Relaxed crystal structures

NaZnPSe4 (I-4), relaxed in r2SCAN+rVV10:
{"group": "I-4", "cell": {"a": 6.506, "c": 8.919}, "sites": [["Na", "2a", 0, 0, 0], ["Zn", "2b", 0, 0, 0.5], ["P", "2c", 0, 0.5, 0.25], ["Se", "8g", 0.1896, 0.2625, 0.3632]]}

ZnGa2GeN4 (I-4), relaxed in r2SCAN+rVV10:
{"group": "I-4", "cell": {"a": 4.474, "c": 8.997}, "sites": [["Ga", "2a", 0, 0, 0], ["Zn", "2b", 0, 0, 0.5], ["Ge", "2c", 0, 0.5, 0.25], ["Ga", "2d", 0, 0.5, 0.75], ["N", "8g", 0.25, 0.2659, 0.369]]}

ZnBe2MoN4 (I-4), relaxed in r2SCAN+rVV10:
{"group": "I-4", "cell": {"a": 4.286, "c": 8.473}, "sites": [["Be", "2a", 0, 0, 0], ["Zn", "2b", 0, 0, 0.5], ["Mo", "2c", 0, 0.5, 0.25], ["Be", "2d", 0, 0.5, 0.75], ["N", "8g", 0.2808, 0.267, 0.3696]]}

ZnBe2CrN4 (I-4), relaxed in r2SCAN+rVV10:
{"group": "I-4", "cell": {"a": 4.18, "c": 8.283}, "sites": [["Be", "2a", 0, 0, 0], ["Zn", "2b", 0, 0, 0.5], ["Cr", "2c", 0, 0.5, 0.25], ["Be", "2d", 0, 0.5, 0.75], ["N", "8g", 0.2694, 0.2791, 0.365]]}

ZnBe2MoN4 (Pc), relaxed in r2SCAN+rVV10:
{"group": "Pn", "cell": {"a": 6.076, "b": 5.252, "c": 4.889, "beta": 90.5}, "sites": [["Zn", "2a", 0.25, 0.341, 0], ["Be", "2a", 0.7501, 0.3261, -0.0002], ["Be", "2a", -0.0015, 0.8249, 0.0001], ["Mo", "2a", 0.0006, 0.1608, 0.4976], ["N", "2a", 0.2573, 0.3486, 0.4128], ["N", "2a", 0.7419, 0.303, 0.3605], ["N", "2a", 0.023, 0.8341, 0.3605], ["N", "2a", 0.9774, 0.1477, 0.8748]]}

ZnBe2MoN4 (Pmn21), relaxed in r2SCAN+rVV10:
{"group": "Pmn2_1", "cell": {"a": 6.112, "b": 5.244, "c": 4.901}, "sites": [["Be", "4b", 0.2515, 0.341, 0], ["Zn", "2a", 0, 0.8266, 0.0004], ["Mo", "2a", 0, 0.1781, 0.4991], ["N", "4b", 0.2379, 0.3525, 0.3589], ["N", "2a", 0, 0.2025, 0.8767], ["N", "2a", 0, 0.8292, 0.411]]}
